Relaxed surfaces of Ag4TeS5 (I4/m)

Miller indices refer to the conventional cell with roughly a = 8.6 Å, c = 5.3 Å. A slab's termination, or an adsorbate's site, needn't be the most stable one. Unless it was free, the lattice is the bulk crystal's, which may come from another functional.

A (001) slab with CO added as an adsorbate (12 Ag, 1 C, 1 O, 15 S and 3 Te atoms), relaxed in RPBE with the first 20 atoms held:
32
Lattice="8.865 0 0 0 8.865 0 0 0 19.7227" pbc="T T F"
Te 0 0 5.653
S 4.433 4.433 5.935
S 6.34 0.495 6.096
S 0.495 2.525 6.096
S 8.37 6.34 6.096
S 2.525 8.37 6.096
Ag 3.139 2.064 6.161
Ag 6.801 3.139 6.161
Ag 2.064 5.726 6.161
Ag 5.726 6.801 6.161
S 0 0 8.611
Ag 6.37 0.681 8.611
S 4.091 1.835 8.611
Ag 0.681 2.495 8.611
S 7.03 4.091 8.611
Te 4.433 4.433 8.611
S 1.835 4.774 8.611
Ag 8.184 6.37 8.611
S 4.774 7.03 8.611
Ag 2.495 8.184 8.611
S 6.346 0.499 11.116
S 0.572 2.517 11.101
Ag 6.88 3.182 11.065
Ag 2.038 5.64 11.082
S 8.349 6.312 11.123
Ag 5.705 6.864 11.071
S 2.527 8.235 11.098
Ag 3.325 1.946 11.255
S 4.527 4.557 11.27
Te 0.029 8.846 11.512
C 3.495 1.933 13.514
O 2.986 1.894 14.537

A (001) slab with CO2H added as an adsorbate (12 Ag, 1 C, 1 H, 2 O, 15 S and 3 Te atoms), relaxed in RPBE with the first 20 atoms held:
34
Lattice="8.865 0 0 0 8.865 0 0 0 19.7227" pbc="T T F"
Te 0 0 5.653
S 4.433 4.433 5.935
S 6.34 0.495 6.096
S 0.495 2.525 6.096
S 8.37 6.34 6.096
S 2.525 8.37 6.096
Ag 3.139 2.064 6.161
Ag 6.801 3.139 6.161
Ag 2.064 5.726 6.161
Ag 5.726 6.801 6.161
S 0 0 8.611
Ag 6.37 0.681 8.611
S 4.091 1.835 8.611
Ag 0.681 2.495 8.611
S 7.03 4.091 8.611
Te 4.433 4.433 8.611
S 1.835 4.774 8.611
Ag 8.184 6.37 8.611
S 4.774 7.03 8.611
Ag 2.495 8.184 8.611
S 6.303 0.474 11.126
S 2.615 8.435 11.114
Ag 3.41 1.985 11.171
S 0.459 2.34 11.209
Ag 6.915 3.299 11.173
S 4.506 4.403 11.313
Ag 5.155 7.027 11.252
Te 0.011 8.846 11.5
Ag 2.132 5.076 11.627
S 8.66 5.672 12.126
C 8.446 5.867 13.893
O 7.44 6.313 14.415
O 0.677 5.45 14.609
H 0.442 5.593 15.548

A (001) slab with H added as an adsorbate (16 Ag, 1 H, 20 S and 4 Te atoms), relaxed in r2SCAN with the first 20 atoms held:
41
Lattice="8.5846 0 0 0 8.5846 0 0 0 22.3175" pbc="T T F"
Te 4.292 4.292 5.673
S 3.557 1.742 5.994
S 6.842 3.557 5.994
S 1.742 5.028 5.994
S 5.028 6.842 5.994
Ag 6.013 0.928 6.101
Ag 0.928 2.572 6.101
Ag 7.657 6.013 6.101
Ag 2.572 7.657 6.101
S 0 0 6.24
S 4.292 4.292 8.27
Ag 3.435 1.785 8.501
Ag 6.8 3.435 8.501
Ag 1.785 5.149 8.501
Ag 5.149 6.8 8.501
Te 0 0 8.703
S 6.076 0.666 8.793
S 0.666 2.509 8.793
S 7.918 6.076 8.793
S 2.509 7.918 8.793
S 6.8 3.554 11.025
S 5.016 6.809 11.005
S 3.615 1.778 11.064
S 1.762 4.982 11.119
Te 4.325 4.311 11.161
Ag 6.033 0.881 11.348
Ag 0.961 2.558 11.33
Ag 7.684 6.027 11.356
Ag 2.502 7.747 11.351
S 0.023 0.182 11.681
Ag 2.838 1.846 13.57
S 4.401 4.222 13.584
Ag 6.853 3.376 13.768
Ag 1.708 5.53 13.828
Ag 4.96 6.895 13.82
S 6.048 0.848 13.94
S 2.639 7.853 13.869
S 7.491 6.275 13.953
Te 8.277 8.526 14.158
S 0.765 3.24 14.393
H 0.751 3.127 15.736

A (001) slab with H added as an adsorbate (16 Ag, 1 H, 20 S and 4 Te atoms), relaxed in r2SCAN with the first 20 atoms held:
41
Lattice="8.5846 0 0 0 8.5846 0 0 0 22.3175" pbc="T T F"
Te 4.292 4.292 5.673
S 3.557 1.742 5.994
S 6.842 3.557 5.994
S 1.742 5.028 5.994
S 5.028 6.842 5.994
Ag 6.013 0.928 6.101
Ag 0.928 2.572 6.101
Ag 7.657 6.013 6.101
Ag 2.572 7.657 6.101
S 0 0 6.24
S 4.292 4.292 8.27
Ag 3.435 1.785 8.501
Ag 6.8 3.435 8.501
Ag 1.785 5.149 8.501
Ag 5.149 6.8 8.501
Te 0 0 8.703
S 6.076 0.666 8.793
S 0.666 2.509 8.793
S 7.918 6.076 8.793
S 2.509 7.918 8.793
S 3.556 1.806 11.016
S 6.733 3.296 11.022
S 1.752 5.017 11.045
S 4.989 6.796 11.008
Te 4.166 4.271 11.171
H 7.285 4.551 11.173
Ag 7.688 6.43 11.308
Ag 5.946 0.672 11.42
Ag 0.87 2.63 11.38
Ag 2.585 7.761 11.369
S 0.179 0.139 11.7
S 4.134 4.215 13.61
Ag 1.634 5.599 13.665
Ag 3.32 1.788 13.766
S 7.648 5.975 13.776
Ag 5.3 7.001 13.843
Ag 6.792 3.571 13.873
S 2.939 7.895 13.875
S 6.223 0.999 14.006
S 0.713 2.623 14.031
Te 8.563 0.308 14.191

A (001) slab (16 Ag, 20 S and 4 Te atoms), relaxed in r2SCAN with the first 20 atoms held:
40
Lattice="8.5846 0 0 0 8.5846 0 0 0 22.3175" pbc="T T F"
Te 4.292 4.292 5.673
S 3.557 1.742 5.994
S 6.842 3.557 5.994
S 1.742 5.028 5.994
S 5.028 6.842 5.994
Ag 6.013 0.928 6.101
Ag 0.928 2.572 6.101
Ag 7.657 6.013 6.101
Ag 2.572 7.657 6.101
S 0 0 6.24
S 4.292 4.292 8.27
Ag 3.435 1.785 8.501
Ag 6.8 3.435 8.501
Ag 1.785 5.149 8.501
Ag 5.149 6.8 8.501
Te 0 0 8.703
S 6.076 0.666 8.793
S 0.666 2.509 8.793
S 7.918 6.076 8.793
S 2.509 7.918 8.793
S 3.614 1.764 11.026
S 6.772 3.611 11.011
S 1.75 4.972 11.018
S 4.971 6.784 11.016
Te 4.281 4.279 11.125
Ag 6.05 0.855 11.323
Ag 0.835 2.535 11.32
Ag 7.699 6.066 11.325
Ag 2.498 7.713 11.311
S 0.003 0.046 11.56
S 4.313 4.21 13.577
Ag 3.168 1.676 13.653
Ag 6.785 3.316 13.704
S 0.681 2.751 13.807
Ag 1.625 5.225 13.753
Ag 5.091 6.831 13.777
S 2.57 7.731 13.807
S 6.041 0.692 13.856
S 7.72 6.172 13.87
Te 8.459 8.557 14.134

A (001) slab with Cl added as an adsorbate (16 Ag, 1 Cl, 20 S and 4 Te atoms), relaxed in r2SCAN with the first 20 atoms held:
41
Lattice="8.5846 0 0 0 8.5846 0 0 0 22.3175" pbc="T T F"
Te 4.292 4.292 5.673
S 3.557 1.742 5.994
S 6.842 3.557 5.994
S 1.742 5.028 5.994
S 5.028 6.842 5.994
Ag 6.013 0.928 6.101
Ag 0.928 2.572 6.101
Ag 7.657 6.013 6.101
Ag 2.572 7.657 6.101
S 0 0 6.24
S 4.292 4.292 8.27
Ag 3.435 1.785 8.501
Ag 6.8 3.435 8.501
Ag 1.785 5.149 8.501
Ag 5.149 6.8 8.501
Te 0 0 8.703
S 6.076 0.666 8.793
S 0.666 2.509 8.793
S 7.918 6.076 8.793
S 2.509 7.918 8.793
S 3.671 1.774 11.023
S 6.81 3.671 11.023
S 1.774 4.914 11.023
S 4.914 6.81 11.023
Te 4.292 4.292 11.107
Ag 6.093 0.856 11.332
Ag 0.856 2.492 11.332
Ag 7.729 6.093 11.332
Ag 2.492 7.729 11.332
S 0 0 11.41
S 4.292 4.292 13.567
Ag 3.374 1.705 13.738
Ag 6.88 3.374 13.738
Ag 1.705 5.21 13.738
Ag 5.21 6.88 13.738
S 6.014 0.785 13.837
S 0.785 2.57 13.837
S 7.799 6.014 13.837
S 2.57 7.799 13.837
Te 0 0 14.119
Cl 0 0 16.533

A (001) slab with Cl added as an adsorbate (16 Ag, 1 Cl, 20 S and 4 Te atoms), relaxed in r2SCAN with the first 20 atoms held:
41
Lattice="8.5846 0 0 0 8.5846 0 0 0 22.3175" pbc="T T F"
Te 4.292 4.292 5.673
S 3.557 1.742 5.994
S 6.842 3.557 5.994
S 1.742 5.028 5.994
S 5.028 6.842 5.994
Ag 6.013 0.928 6.101
Ag 0.928 2.572 6.101
Ag 7.657 6.013 6.101
Ag 2.572 7.657 6.101
S 0 0 6.24
S 4.292 4.292 8.27
Ag 3.435 1.785 8.501
Ag 6.8 3.435 8.501
Ag 1.785 5.149 8.501
Ag 5.149 6.8 8.501
Te 0 0 8.703
S 6.076 0.666 8.793
S 0.666 2.509 8.793
S 7.918 6.076 8.793
S 2.509 7.918 8.793
S 6.734 3.605 11.006
S 1.698 4.962 11.011
S 4.986 6.792 10.995
Te 4.277 4.276 11.143
S 3.589 1.767 11.24
Ag 6.074 0.862 11.342
Ag 0.809 2.557 11.285
Ag 7.716 6.078 11.332
Ag 2.519 7.663 11.256
S 0.081 0.082 11.563
S 4.327 4.284 13.589
Ag 3.313 1.656 13.713
S 0.545 2.847 13.72
Ag 6.713 3.385 13.723
S 2.683 7.584 13.691
Ag 1.641 5.205 13.801
Ag 5.187 6.852 13.811
S 6.187 0.685 13.905
S 7.771 6.233 13.875
Te 8.549 0.044 14.137
Cl 3.121 1.623 16.067
